Relaxed crystal structures

Zr2FeGe2 (C2/m), relaxed in r2SCAN:
{"group": "C2/m", "cell": {"a": 10.131, "b": 3.964, "c": 9.761, "beta": 118.18}, "sites": [["Zr", "4i", 0.0045, 0, 0.328], ["Zr", "4i", 0.1875, 0, 0.1012], ["Fe", "4i", 0.286, 0, 0.6345], ["Ge", "4i", 0.3535, 0, 0.4242], ["Ge", "4i", 0.479, 0, 0.1204]]}
